Relaxed point defects in InGa7O12 (P-1)

Each is one defect in a periodic cell, named by the atoms that it adds and removes. Nearby atoms may have rearranged, and its site needn't be the most stable one. Unless it was free, the lattice is the bulk crystal's, which may come from another functional.

Cu in place of one In atom (CuGa42In5O72, charge +1, atomic moments summing to 1 μB), loosely relaxed in r2SCAN:
120
Lattice="-5.5299 1.9304 8.0028 -6.7356 5.2293 -8.0212 -10.6785 -7.115 -0.0168" pbc="T T T"
O -16.538 -2.548 -6.977
Ga -12.717 0.027 -6.351
Ga -10.741 2.728 -6.391
O -14.44 -0.915 -5.845
Ga -17.734 -1.944 -5.693
Cu -15.685 0.713 -5.693
O -9.138 2.551 -5.528
O -14.896 -3.749 -5.086
O -11.89 3.349 -5.074
O -17.208 -0.332 -4.964
O -9.688 -0.425 -4.903
O -12.406 0.559 -4.505
Ga -14.274 -2.129 -4.41
Ga -13.349 2.248 -4.379
Ga -5.678 2.263 -4.354
O -6.978 3.891 -4.313
O -15.08 1.338 -3.824
Ga -18.378 0.309 -3.684
O -7.409 1.41 -3.733
Ga -8.724 3.016 -3.702
O -12.667 -2.427 -3.562
Ga -10.807 0.296 -3.638
O -9.652 4.715 -3.556
O -15.395 -1.468 -3.124
O -10.187 1.92 -2.989
O -12.949 2.683 -2.528
O -5.254 2.688 -2.516
Ga -14.926 0.14 -2.388
Ga -7.271 0.14 -2.372
In -16.964 -2.6 -2.316
In -9.31 -2.591 -2.348
O -18.334 -0.853 -2.203
O -10.702 -0.874 -2.178
O -11.182 -3.586 -1.773
O -8.175 3.561 -1.779
Ga -14.325 -4.603 -1.662
Ga -12.379 -1.887 -1.699
Ga -11.328 2.531 -1.667
Ga -9.363 5.269 -1.708
O -13.332 -0.194 -1.542
O -5.672 -0.213 -1.547
O -20.974 -0.145 -1.534
O -16.164 0.699 -1.107
O -8.513 0.678 -1.093
O -13.882 -2.927 -1.003
O -6.238 -2.942 -0.977
O -10.858 4.206 -1.007
Ga -15.649 2.33 -0.398
Ga -8.005 2.309 -0.396
Ga -10.989 -4.796 -0.345
O -16.646 -1.983 -0.314
O -9.015 -1.998 -0.342
Ga -17.656 -0.319 -0.32
Ga -10.006 -0.33 -0.314
Ga -2.336 -0.341 -0.274
O -13.608 5.151 -0.325
O -11.225 1.335 -0.235
O -3.566 1.307 -0.219
O -18.88 1.357 -0.236
O -19.386 -1.254 0.184
O -11.725 -1.3 0.204
O -4.079 -1.304 0.203
Ga -5.308 0.35 0.267
Ga -20.61 0.439 0.278
Ga -12.963 0.372 0.272
O -13.965 2.049 0.283
O -6.316 2.018 0.285
O -9.326 -5.03 0.443
Ga -14.948 -2.267 0.357
Ga -7.359 -2.315 0.366
Ga -11.924 4.866 0.353
O -12.141 -4.149 0.932
O -16.749 2.993 0.939
O -6.801 -0.681 1.047
O -9.077 2.976 0.958
O -14.451 -0.632 1.054
O -9.637 0.219 1.51
O -1.944 0.236 1.534
O -17.308 0.256 1.5
Ga -11.584 -2.53 1.617
Ga -8.608 4.648 1.62
Ga -13.596 -5.208 1.667
O -14.78 -3.511 1.749
Ga -10.571 1.928 1.661
O -11.755 3.633 1.748
O -7.23 -3.562 1.761
O -12.26 0.931 2.125
O -4.61 0.902 2.136
Ga -15.697 -0.09 2.323
Ga -8.028 -0.116 2.324
In -13.645 2.65 2.289
In -5.992 2.628 2.289
O -9.953 -2.821 2.441
O -17.688 -2.652 2.473
O -12.709 -1.892 2.945
O -7.56 1.477 3.11
O -13.274 -4.671 3.516
O -10.282 2.479 3.514
Ga -14.204 -2.961 3.648
Ga -4.516 -0.257 3.602
Ga -12.131 -0.245 3.574
O -15.535 -1.351 3.685
O -7.904 -1.381 3.696
O -15.956 -3.815 4.257
Ga -9.613 -2.253 4.289
Ga -17.267 -2.214 4.313
O -10.53 -0.533 4.431
Ga -8.685 2.192 4.378
O -13.258 0.473 4.839
O -5.628 0.461 4.879
O -11.068 -3.301 5.03
O -8.042 3.808 5.038
O -13.827 -2.511 5.493
In -7.197 -0.686 5.691
Ga -5.153 2.062 5.654
O -8.569 1.035 5.847
O -9.075 -1.678 6.217
Ga -12.215 -2.677 6.344
Ga -10.265 0.023 6.302
O -17.028 -4.501 6.951

Ni in place of one Ga atom (Ga41In6NiO72, charge -1, atomic moments summing to 2 μB), relaxed in r2SCAN:
120
Lattice="-5.5299 1.9304 8.0028 -6.7356 5.2293 -8.0212 -10.6785 -7.115 -0.0168" pbc="T T T"
O -5.923 4.573 -6.957
Ga -12.688 0.004 -6.352
Ga -10.733 2.732 -6.38
O -14.343 -0.949 -5.83
In -15.752 0.709 -5.761
Ga -17.798 -2.008 -5.7
O -9.126 2.553 -5.52
O -14.885 -3.78 -5.067
O -11.86 3.362 -5.059
O -17.333 -0.412 -4.911
O -9.662 -0.43 -4.89
O -12.383 0.568 -4.493
Ga -14.261 -2.148 -4.43
Ga -13.32 2.266 -4.363
Ga -5.671 2.262 -4.351
O -6.987 3.855 -4.297
O -15.055 1.403 -3.748
O -7.407 1.388 -3.736
Ga -8.72 3.001 -3.684
O -12.664 -2.428 -3.556
Ga -18.454 0.299 -3.642
Ga -10.793 0.29 -3.632
O -9.638 4.706 -3.547
O -15.38 -1.455 -3.142
O -10.175 1.91 -2.977
O -12.919 2.708 -2.522
O -5.271 2.691 -2.505
Ga -14.919 0.15 -2.379
Ga -7.274 0.138 -2.364
In -16.963 -2.583 -2.33
In -9.309 -2.611 -2.311
O -18.321 -0.866 -2.191
O -10.686 -0.877 -2.172
O -11.201 -3.577 -1.788
O -8.167 3.546 -1.78
Ga -14.339 -4.594 -1.667
Ga -12.379 -1.885 -1.708
Ga -11.311 2.539 -1.661
Ga -9.359 5.276 -1.682
O -20.942 -0.168 -1.622
O -13.318 -0.195 -1.55
O -5.679 -0.208 -1.533
O -16.141 0.681 -1.09
O -8.507 0.684 -1.085
O -13.873 -2.929 -0.996
O -6.235 -2.941 -0.993
O -10.857 4.203 -0.992
Ga -11.006 -4.824 -0.389
Ga -15.652 2.317 -0.401
Ga -7.998 2.315 -0.388
O -16.63 -1.987 -0.33
O -8.984 -1.983 -0.324
Ga -17.658 -0.316 -0.306
Ga -9.992 -0.329 -0.306
Ga -2.341 -0.346 -0.289
O -13.629 5.132 -0.326
O -11.221 1.332 -0.235
O -3.583 1.319 -0.222
O -18.781 1.37 -0.233
O -19.334 -1.322 0.154
O -11.726 -1.29 0.191
O -4.09 -1.303 0.207
O -9.324 -5.004 0.257
Ni -20.563 0.4 0.264
Ga -12.957 0.375 0.26
Ga -5.313 0.364 0.277
O -13.959 2.043 0.278
O -6.314 2.033 0.298
Ga -14.952 -2.261 0.351
Ga -7.305 -2.281 0.363
Ga -11.925 4.891 0.356
O -12.122 -4.156 0.941
O -14.431 -0.636 1.049
O -16.702 2.988 0.963
O -9.075 2.964 0.968
O -6.799 -0.645 1.056
O -17.261 0.243 1.51
O -9.633 0.238 1.507
O -2.001 0.218 1.526
Ga -11.636 -2.498 1.618
Ga -8.611 4.65 1.617
Ga -13.602 -5.202 1.657
O -14.79 -3.504 1.739
Ga -10.573 1.93 1.668
O -11.754 3.622 1.74
O -7.121 -3.501 1.759
O -12.26 0.922 2.13
O -4.618 0.91 2.145
Ga -15.668 -0.093 2.326
Ga -8.035 -0.11 2.333
In -5.995 2.629 2.304
In -13.638 2.655 2.274
O -17.689 -2.659 2.478
O -10.031 -2.669 2.477
O -12.772 -1.865 2.933
O -7.573 1.487 3.115
O -13.312 -4.659 3.503
O -10.294 2.467 3.526
Ga -12.151 -0.248 3.591
Ga -4.499 -0.248 3.615
Ga -14.229 -2.952 3.653
O -7.902 -1.358 3.708
O -15.54 -1.345 3.696
O -15.969 -3.81 4.267
Ga -17.281 -2.211 4.311
Ga -9.639 -2.233 4.313
O -10.547 -0.508 4.449
Ga -8.691 2.202 4.385
O -13.27 0.471 4.86
O -5.644 0.466 4.862
O -11.098 -3.304 5.02
O -8.068 3.822 5.029
O -13.812 -2.493 5.474
In -7.198 -0.686 5.692
Ga -5.135 2.052 5.67
O -8.584 1.035 5.845
O -9.086 -1.667 6.231
Ga -10.272 0.029 6.308
Ga -12.228 -2.703 6.367
O -6.405 2.601 6.921

Ni in place of one Ga atom (Ga41In6NiO72, charge +1), relaxed in r2SCAN:
120
Lattice="-5.5299 1.9304 8.0028 -6.7356 5.2293 -8.0212 -10.6785 -7.115 -0.0168" pbc="T T T"
O -16.492 -2.502 -7.018
Ga -10.736 2.722 -6.381
Ga -12.675 0.019 -6.332
O -13.869 1.693 -6.267
O -14.398 -1.027 -5.934
Ga -17.753 -1.987 -5.702
In -15.749 0.741 -5.721
O -9.127 2.549 -5.529
O -14.9 -3.774 -5.07
O -11.858 3.35 -5.052
O -17.305 -0.403 -4.896
O -9.686 -0.418 -4.905
O -12.422 0.534 -4.48
Ga -14.258 -2.176 -4.412
Ga -5.662 2.241 -4.338
Ga -13.315 2.272 -4.342
O -6.963 3.864 -4.327
O -15.05 1.405 -3.739
O -7.398 1.397 -3.732
Ga -8.714 2.998 -3.701
O -12.656 -2.425 -3.555
Ga -18.44 0.305 -3.636
Ga -10.801 0.288 -3.627
O -9.618 4.723 -3.551
O -15.382 -1.431 -3.171
O -10.173 1.911 -2.989
O -12.906 2.716 -2.509
O -5.256 2.694 -2.506
Ga -7.264 0.139 -2.36
Ga -14.912 0.156 -2.365
In -16.945 -2.59 -2.341
In -9.312 -2.585 -2.332
O -18.34 -0.863 -2.165
O -10.69 -0.876 -2.163
O -11.181 -3.587 -1.77
O -15.798 3.572 -1.782
O -8.151 3.556 -1.777
Ga -14.326 -4.603 -1.661
Ga -12.377 -1.882 -1.692
Ga -11.295 2.532 -1.659
Ga -9.333 5.239 -1.702
O -13.321 -0.193 -1.537
O -5.67 -0.219 -1.529
O -20.949 -0.142 -1.457
O -16.163 0.701 -1.096
O -8.501 0.673 -1.081
O -6.226 -2.969 -0.977
O -13.872 -2.929 -0.994
O -10.811 4.204 -0.998
Ga -10.999 -4.84 -0.394
Ga -15.636 2.328 -0.399
Ga -7.981 2.303 -0.391
O -16.649 -1.996 -0.326
O -8.999 -2.029 -0.308
Ga -2.34 -0.352 -0.283
Ga -17.615 -0.324 -0.316
Ga -9.986 -0.336 -0.296
O -13.573 5.159 -0.317
O -18.957 1.3 -0.243
O -11.212 1.338 -0.228
O -3.556 1.315 -0.212
O -11.726 -1.286 0.2
O -4.073 -1.31 0.21
O -19.414 -1.216 0.218
O -9.271 -5.19 0.286
Ni -20.539 0.366 0.298
Ga -12.953 0.382 0.271
Ga -5.3 0.357 0.279
O -13.955 2.049 0.285
O -6.298 2.028 0.296
Ga -11.883 4.877 0.342
Ga -14.951 -2.265 0.355
Ga -7.302 -2.281 0.362
O -16.739 2.985 0.938
O -9.064 2.987 0.949
O -12.049 -4.173 0.972
O -14.448 -0.631 1.042
O -6.786 -0.657 1.06
O -9.615 0.242 1.508
O -1.941 0.224 1.518
O -17.283 0.263 1.487
Ga -11.632 -2.482 1.627
Ga -13.579 -5.21 1.665
O -14.764 -3.513 1.739
Ga -10.559 1.928 1.662
O -11.738 3.647 1.741
Ga -8.613 4.634 1.655
O -12.252 0.933 2.132
O -4.593 0.901 2.145
Ga -15.678 -0.087 2.321
Ga -8.02 -0.111 2.338
In -5.978 2.625 2.297
In -13.631 2.655 2.282
O -10.027 -2.665 2.495
O -17.673 -2.648 2.468
O -12.762 -1.861 2.951
O -7.537 1.476 3.133
O -13.309 -4.667 3.529
O -10.268 2.468 3.514
Ga -14.225 -2.943 3.642
Ga -4.49 -0.255 3.609
Ga -12.137 -0.235 3.592
O -7.885 -1.358 3.716
O -15.546 -1.342 3.69
O -15.954 -3.814 4.269
Ga -17.27 -2.213 4.314
Ga -9.628 -2.217 4.337
Ga -8.673 2.196 4.388
O -10.541 -0.507 4.461
O -13.265 0.476 4.856
O -5.562 0.467 4.919
O -8.054 3.824 5.027
O -11.093 -3.308 5.054
O -13.859 -2.512 5.49
Ga -15.818 -5.035 5.666
In -7.176 -0.674 5.699
O -8.561 1.036 5.854
Ga -12.261 -2.685 6.341
Ga -10.257 0.026 6.316
O -6.388 2.597 6.936

Ni in place of one Ga atom (Ga41In6NiO72, charge -3, atomic moments summing to 2 μB), loosely relaxed in r2SCAN:
120
Lattice="-5.5299 1.9304 8.0028 -6.7356 5.2293 -8.0212 -10.6785 -7.115 -0.0168" pbc="T T T"
O -5.92 4.58 -6.962
Ga -10.735 2.733 -6.381
Ga -12.692 0.001 -6.349
O -13.852 1.726 -6.261
O -14.35 -0.95 -5.834
In -15.753 0.714 -5.768
Ga -17.794 -2.008 -5.699
O -9.124 2.566 -5.524
O -14.886 -3.78 -5.064
O -11.863 3.357 -5.053
O -17.332 -0.408 -4.913
O -9.664 -0.426 -4.894
O -12.39 0.559 -4.488
Ga -14.26 -2.145 -4.433
Ga -13.323 2.261 -4.358
Ga -5.671 2.259 -4.349
O -6.982 3.857 -4.296
O -15.062 1.402 -3.75
O -7.411 1.393 -3.739
Ga -8.718 3.007 -3.687
O -12.66 -2.423 -3.562
Ga -18.454 0.296 -3.639
Ga -10.794 0.288 -3.629
O -9.634 4.715 -3.551
O -15.38 -1.458 -3.14
O -10.173 1.913 -2.983
O -12.922 2.695 -2.517
O -5.273 2.682 -2.503
Ga -7.274 0.142 -2.367
Ga -14.92 0.151 -2.38
In -16.958 -2.588 -2.322
In -9.308 -2.614 -2.305
O -18.317 -0.867 -2.189
O -10.685 -0.878 -2.168
O -11.207 -3.578 -1.789
O -8.172 3.55 -1.781
Ga -14.337 -4.597 -1.666
Ga -12.378 -1.883 -1.711
Ga -11.309 2.538 -1.661
Ga -9.357 5.28 -1.685
O -20.938 -0.163 -1.627
O -13.315 -0.192 -1.555
O -5.675 -0.205 -1.541
O -16.143 0.676 -1.085
O -8.508 0.679 -1.081
O -13.873 -2.926 -1
O -6.238 -2.939 -0.997
O -10.856 4.208 -0.998
Ga -11.003 -4.825 -0.391
Ga -15.651 2.317 -0.402
Ga -7.997 2.315 -0.391
O -16.637 -1.991 -0.319
O -8.993 -1.988 -0.31
Ga -17.66 -0.319 -0.301
Ga -9.995 -0.33 -0.301
Ga -2.342 -0.35 -0.283
O -13.633 5.126 -0.311
O -11.217 1.333 -0.234
O -3.576 1.317 -0.22
O -18.779 1.368 -0.232
O -9.314 -4.997 0.245
O -19.34 -1.32 0.152
O -11.732 -1.289 0.19
O -4.094 -1.304 0.206
Ni -20.561 0.404 0.26
Ga -12.956 0.379 0.255
Ga -5.312 0.365 0.271
O -13.952 2.049 0.264
O -6.305 2.039 0.284
Ga -14.952 -2.262 0.352
Ga -7.306 -2.281 0.365
Ga -11.922 4.893 0.358
O -12.117 -4.16 0.946
O -14.432 -0.631 1.046
O -16.704 2.983 0.968
O -9.073 2.962 0.971
O -6.798 -0.64 1.052
O -17.268 0.239 1.517
O -9.638 0.233 1.514
O -2.001 0.216 1.533
Ga -11.638 -2.495 1.618
Ga -8.613 4.652 1.615
Ga -13.602 -5.205 1.66
O -14.783 -3.506 1.74
Ga -10.573 1.928 1.67
O -11.747 3.625 1.741
O -12.264 0.925 2.126
O -4.619 0.909 2.141
Ga -15.669 -0.094 2.328
Ga -8.036 -0.114 2.337
In -5.997 2.633 2.296
In -13.642 2.662 2.265
O -10.03 -2.661 2.474
O -17.687 -2.648 2.473
O -12.774 -1.866 2.939
O -7.573 1.488 3.111
O -13.315 -4.665 3.508
O -10.297 2.462 3.53
Ga -12.15 -0.243 3.588
Ga -4.499 -0.247 3.612
Ga -14.232 -2.955 3.654
O -7.898 -1.362 3.711
O -15.538 -1.348 3.697
O -15.972 -3.811 4.265
Ga -17.279 -2.209 4.308
Ga -9.639 -2.231 4.312
O -10.543 -0.503 4.444
Ga -8.692 2.197 4.388
O -13.271 0.469 4.862
O -5.643 0.463 4.866
O -11.099 -3.303 5.018
O -8.067 3.824 5.024
O -13.817 -2.505 5.477
In -7.193 -0.693 5.703
Ga -5.135 2.052 5.669
O -8.579 1.033 5.85
O -9.092 -1.668 6.23
Ga -10.27 0.03 6.306
Ga -12.23 -2.706 6.369
O -6.404 2.597 6.925

Ni in place of one Ga atom (Ga41In6NiO72, atomic moments summing to 1 μB), loosely relaxed in r2SCAN:
120
Lattice="-5.5299 1.9304 8.0028 -6.7356 5.2293 -8.0212 -10.6785 -7.115 -0.0168" pbc="T T T"
O -5.924 4.56 -6.955
Ga -12.682 0.02 -6.389
Ga -10.73 2.736 -6.385
O -14.393 -1.015 -5.944
In -15.761 0.719 -5.755
Ga -17.803 -2.014 -5.695
O -9.127 2.559 -5.519
O -14.904 -3.782 -5.07
O -11.863 3.359 -5.062
O -17.33 -0.414 -4.915
O -9.684 -0.427 -4.893
O -12.421 0.539 -4.514
Ga -14.27 -2.162 -4.444
Ga -13.323 2.267 -4.371
Ga -5.683 2.252 -4.342
O -6.996 3.858 -4.29
O -15.055 1.399 -3.766
O -7.417 1.392 -3.729
Ga -8.731 2.998 -3.68
O -12.675 -2.425 -3.563
Ga -18.448 0.303 -3.648
Ga -10.82 0.287 -3.636
O -9.644 4.72 -3.534
O -15.386 -1.436 -3.178
O -10.192 1.908 -2.986
O -12.923 2.711 -2.53
O -5.272 2.699 -2.506
Ga -7.276 0.137 -2.362
Ga -14.912 0.157 -2.387
In -16.96 -2.578 -2.337
In -9.315 -2.599 -2.326
O -18.349 -0.859 -2.18
O -10.698 -0.88 -2.174
O -11.198 -3.585 -1.777
O -8.172 3.559 -1.765
Ga -14.342 -4.596 -1.664
Ga -12.388 -1.883 -1.706
Ga -11.319 2.538 -1.662
Ga -9.358 5.252 -1.679
O -13.32 -0.191 -1.552
O -5.677 -0.204 -1.538
O -20.962 -0.143 -1.48
O -16.14 0.695 -1.106
O -8.512 0.679 -1.084
O -13.883 -2.925 -0.995
O -6.232 -2.936 -0.999
O -10.854 4.206 -0.987
Ga -11.008 -4.84 -0.392
Ga -15.64 2.329 -0.412
Ga -7.999 2.307 -0.385
O -16.653 -1.978 -0.332
O -9.002 -2.01 -0.319
Ga -2.355 -0.356 -0.279
Ga -17.638 -0.292 -0.325
Ga -9.999 -0.332 -0.307
O -18.803 1.368 -0.258
O -13.633 5.129 -0.327
O -11.225 1.335 -0.236
O -3.579 1.321 -0.216
O -11.735 -1.288 0.19
O -4.094 -1.302 0.204
O -19.398 -1.238 0.193
O -9.298 -5.147 0.258
Ni -20.554 0.367 0.282
Ga -12.964 0.38 0.261
Ga -5.315 0.365 0.274
O -13.958 2.05 0.278
O -6.313 2.036 0.298
Ga -14.965 -2.26 0.352
Ga -7.307 -2.275 0.351
Ga -11.939 4.873 0.361
O -16.704 2.996 0.947
O -12.086 -4.17 0.958
O -14.447 -0.632 1.044
O -9.079 2.98 0.959
O -6.801 -0.647 1.051
O -9.631 0.245 1.502
O -2.002 0.216 1.533
O -17.276 0.251 1.498
Ga -11.644 -2.489 1.616
Ga -8.624 4.648 1.632
Ga -13.602 -5.205 1.662
O -14.785 -3.506 1.74
O -7.137 -3.521 1.738
Ga -10.58 1.932 1.664
O -11.762 3.62 1.748
O -12.267 0.923 2.127
O -4.62 0.909 2.146
Ga -15.68 -0.091 2.323
Ga -8.035 -0.106 2.328
In -5.994 2.629 2.304
In -13.649 2.65 2.283
O -17.691 -2.652 2.47
O -10.031 -2.67 2.464
O -12.773 -1.864 2.938
O -7.561 1.481 3.126
O -13.323 -4.667 3.522
O -10.291 2.468 3.521
Ga -12.15 -0.242 3.587
Ga -4.502 -0.249 3.611
Ga -14.231 -2.947 3.651
O -7.897 -1.357 3.7
O -15.551 -1.347 3.693
O -15.965 -3.812 4.277
Ga -17.287 -2.209 4.31
Ga -9.635 -2.222 4.306
O -10.546 -0.505 4.442
Ga -8.691 2.203 4.384
O -13.273 0.473 4.855
O -5.596 0.474 4.902
O -11.092 -3.302 5.01
O -8.068 3.825 5.029
O -13.827 -2.5 5.482
In -7.194 -0.677 5.684
Ga -5.149 2.073 5.692
O -8.579 1.038 5.845
O -9.082 -1.662 6.219
Ga -12.221 -2.683 6.343
Ga -10.268 0.036 6.301
O -6.415 2.595 6.935

Ni in place of one Ga atom (Ga41In6NiO72, charge -2, atomic moments summing to 1.2 μB), loosely relaxed in r2SCAN:
120
Lattice="-5.5299 1.9304 8.0028 -6.7356 5.2293 -8.0212 -10.6785 -7.115 -0.0168" pbc="T T T"
O -16.561 -2.549 -6.976
Ga -10.704 2.729 -6.399
Ga -12.68 0.008 -6.347
O -14.377 -0.998 -5.888
Ga -17.803 -2.034 -5.694
In -15.768 0.717 -5.735
O -9.088 2.58 -5.558
O -14.89 -3.781 -5.065
O -11.863 3.361 -5.114
O -17.339 -0.431 -4.912
O -9.683 -0.417 -4.886
O -12.414 0.537 -4.499
Ga -14.266 -2.157 -4.422
Ga -13.321 2.27 -4.392
Ga -5.672 2.242 -4.346
O -6.982 3.845 -4.297
O -15.079 1.391 -3.762
O -7.396 1.382 -3.728
Ga -8.746 2.992 -3.682
O -12.667 -2.425 -3.558
Ga -18.457 0.286 -3.637
Ga -10.805 0.333 -3.611
O -9.605 4.744 -3.585
O -15.384 -1.442 -3.151
O -10.174 1.937 -3.026
O -12.96 2.722 -2.618
O -5.257 2.692 -2.511
Ga -7.27 0.137 -2.356
Ga -14.91 0.163 -2.379
In -16.959 -2.592 -2.331
In -9.32 -2.593 -2.316
O -18.336 -0.867 -2.172
O -10.697 -0.872 -2.165
O -11.2 -3.583 -1.787
O -8.155 3.555 -1.782
Ga -14.331 -4.597 -1.669
Ga -12.377 -1.875 -1.705
Ga -9.37 5.232 -1.701
O -20.95 -0.152 -1.574
Ni -11.395 2.483 -1.619
O -13.322 -0.19 -1.536
O -5.663 -0.21 -1.546
O -16.151 0.691 -1.097
O -8.503 0.659 -1.072
O -13.871 -2.926 -1
O -6.223 -2.944 -0.987
O -10.798 4.223 -0.969
Ga -11.024 -4.827 -0.399
Ga -15.634 2.32 -0.403
Ga -8.026 2.309 -0.403
O -16.633 -1.987 -0.327
O -9 -2.012 -0.308
Ga -2.332 -0.364 -0.303
Ga -17.638 -0.32 -0.314
Ga -9.997 -0.332 -0.275
O -13.599 5.132 -0.329
O -3.567 1.315 -0.227
O -18.859 1.354 -0.241
O -11.166 1.275 -0.127
O -19.368 -1.261 0.193
O -11.74 -1.317 0.196
O -4.072 -1.305 0.189
Ga -20.603 0.387 0.248
O -9.335 -5.098 0.278
Ga -12.923 0.394 0.27
Ga -5.305 0.365 0.264
O -6.319 2.029 0.272
O -13.946 2.052 0.279
Ga -11.897 4.846 0.341
Ga -7.307 -2.278 0.358
Ga -14.943 -2.249 0.351
O -16.711 2.986 0.949
O -12.109 -4.173 0.951
O -14.429 -0.621 1.048
O -6.787 -0.646 1.039
O -9.045 2.954 0.996
O -1.979 0.217 1.506
O -17.264 0.255 1.493
Ga -11.653 -2.503 1.625
O -9.622 0.202 1.555
Ga -8.615 4.642 1.626
Ga -13.602 -5.215 1.663
O -14.778 -3.504 1.733
O -7.141 -3.529 1.739
Ga -10.565 1.908 1.672
O -11.745 3.62 1.757
O -4.612 0.906 2.136
O -12.276 0.92 2.167
Ga -15.665 -0.079 2.326
Ga -8.008 -0.103 2.331
In -5.992 2.64 2.269
In -13.637 2.651 2.29
O -10.049 -2.684 2.48
O -17.679 -2.638 2.465
O -12.777 -1.873 2.951
O -7.539 1.491 3.119
O -13.317 -4.662 3.514
O -10.278 2.458 3.53
Ga -12.152 -0.253 3.604
Ga -4.495 -0.275 3.607
Ga -14.234 -2.95 3.656
O -7.921 -1.358 3.684
O -15.541 -1.341 3.694
O -15.966 -3.808 4.256
Ga -17.278 -2.205 4.3
Ga -9.631 -2.227 4.31
Ga -8.674 2.195 4.381
O -10.553 -0.519 4.461
O -13.269 0.464 4.876
O -5.616 0.462 4.863
O -11.096 -3.314 5.022
O -8.052 3.821 5.027
O -13.831 -2.5 5.492
Ga -5.144 2.052 5.646
In -7.175 -0.707 5.688
O -8.561 1.026 5.836
O -9.084 -1.67 6.229
Ga -12.22 -2.683 6.347
Ga -10.252 0.028 6.307
O -6.386 2.59 6.922

Hg in place of one In atom (Ga42HgIn5O72, charge -1), loosely relaxed in r2SCAN:
120
Lattice="-5.5299 1.9304 8.0028 -6.7356 5.2293 -8.0212 -10.6785 -7.115 -0.0168" pbc="T T T"
O -16.572 -2.539 -6.978
Ga -10.745 2.712 -6.377
Ga -12.708 0.013 -6.346
O -13.738 1.746 -6.271
O -14.315 -1.067 -5.948
Ga -7.133 5.08 -5.668
O -9.125 2.543 -5.528
O -14.898 -3.788 -5.061
O -11.846 3.349 -5.042
O -9.666 -0.434 -4.888
O -17.381 -0.527 -4.786
Ga -14.268 -2.141 -4.451
O -12.408 0.529 -4.472
Ga -13.341 2.252 -4.363
Ga -5.67 2.241 -4.336
O -6.988 3.814 -4.305
O -7.404 1.368 -3.735
O -15.035 1.489 -3.662
Ga -8.719 2.979 -3.689
O -12.674 -2.428 -3.566
Ga -18.483 0.295 -3.613
Ga -10.804 0.28 -3.634
O -9.628 4.698 -3.55
O -15.349 -1.46 -3.13
O -10.166 1.895 -2.979
O -12.893 2.725 -2.523
O -5.276 2.694 -2.498
In -16.959 -2.568 -2.357
Ga -7.274 0.125 -2.357
Ga -14.919 0.169 -2.394
In -9.312 -2.612 -2.317
O -18.347 -0.871 -2.151
O -10.687 -0.883 -2.173
O -11.21 -3.574 -1.796
O -8.158 3.54 -1.78
Ga -14.344 -4.597 -1.665
Ga -12.389 -1.878 -1.717
Ga -11.3 2.532 -1.666
Ga -9.343 5.231 -1.689
O -20.965 -0.208 -1.568
O -13.325 -0.194 -1.549
O -5.673 -0.2 -1.526
O -16.15 0.681 -1.092
O -8.506 0.681 -1.087
O -13.86 -2.941 -0.983
O -6.24 -2.939 -0.993
O -10.839 4.195 -0.985
Ga -11.023 -4.831 -0.421
Ga -15.644 2.312 -0.403
Ga -7.992 2.306 -0.384
O -16.64 -1.999 -0.336
O -8.986 -1.998 -0.322
Ga -2.352 -0.354 -0.29
Ga -17.635 -0.32 -0.308
Ga -9.991 -0.335 -0.309
O -18.838 1.341 -0.27
O -13.609 5.139 -0.323
O -11.221 1.334 -0.239
O -3.575 1.321 -0.215
O -9.281 -5.123 0.029
O -19.374 -1.293 0.181
O -11.733 -1.283 0.176
O -4.092 -1.307 0.218
Ga -20.589 0.394 0.246
Ga -14.954 -2.261 0.343
Ga -12.956 0.376 0.254
Ga -5.315 0.361 0.289
O -13.952 2.044 0.277
O -6.308 2.033 0.301
Ga -7.305 -2.289 0.38
Ga -11.92 4.872 0.354
O -12.058 -4.164 0.975
O -14.44 -0.634 1.038
O -16.696 2.966 0.964
O -9.076 2.979 0.955
O -6.805 -0.639 1.055
O -1.988 0.217 1.514
O -17.255 0.256 1.488
O -9.612 0.275 1.481
Ga -11.638 -2.462 1.621
Ga -8.618 4.643 1.634
Ga -13.59 -5.202 1.661
O -14.786 -3.509 1.731
Ga -10.572 1.934 1.658
O -11.753 3.621 1.74
O -12.254 0.918 2.129
Hg -9.158 -4.437 2.174
O -4.608 0.907 2.15
Ga -15.67 -0.09 2.319
Ga -8.042 -0.113 2.337
In -13.639 2.642 2.277
In -5.991 2.624 2.305
O -17.687 -2.658 2.47
O -10.045 -2.399 2.487
O -12.799 -1.848 2.924
O -7.569 1.49 3.116
O -13.334 -4.66 3.515
O -10.285 2.463 3.52
Ga -14.236 -2.94 3.635
Ga -12.139 -0.25 3.597
Ga -4.496 -0.26 3.615
O -15.554 -1.344 3.689
O -7.875 -1.326 3.723
O -15.972 -3.807 4.27
Ga -17.292 -2.204 4.304
Ga -9.621 -2.218 4.332
Ga -8.688 2.194 4.388
O -10.548 -0.486 4.48
O -13.271 0.465 4.86
O -5.621 0.464 4.873
O -11.101 -3.302 5.011
O -8.071 3.821 5.028
O -13.809 -2.49 5.449
In -7.19 -0.688 5.696
Ga -5.148 2.055 5.663
O -8.578 1.038 5.855
Ga -12.224 -2.681 6.344
O -9.083 -1.648 6.258
Ga -10.271 0.033 6.326
O -6.415 2.585 6.915
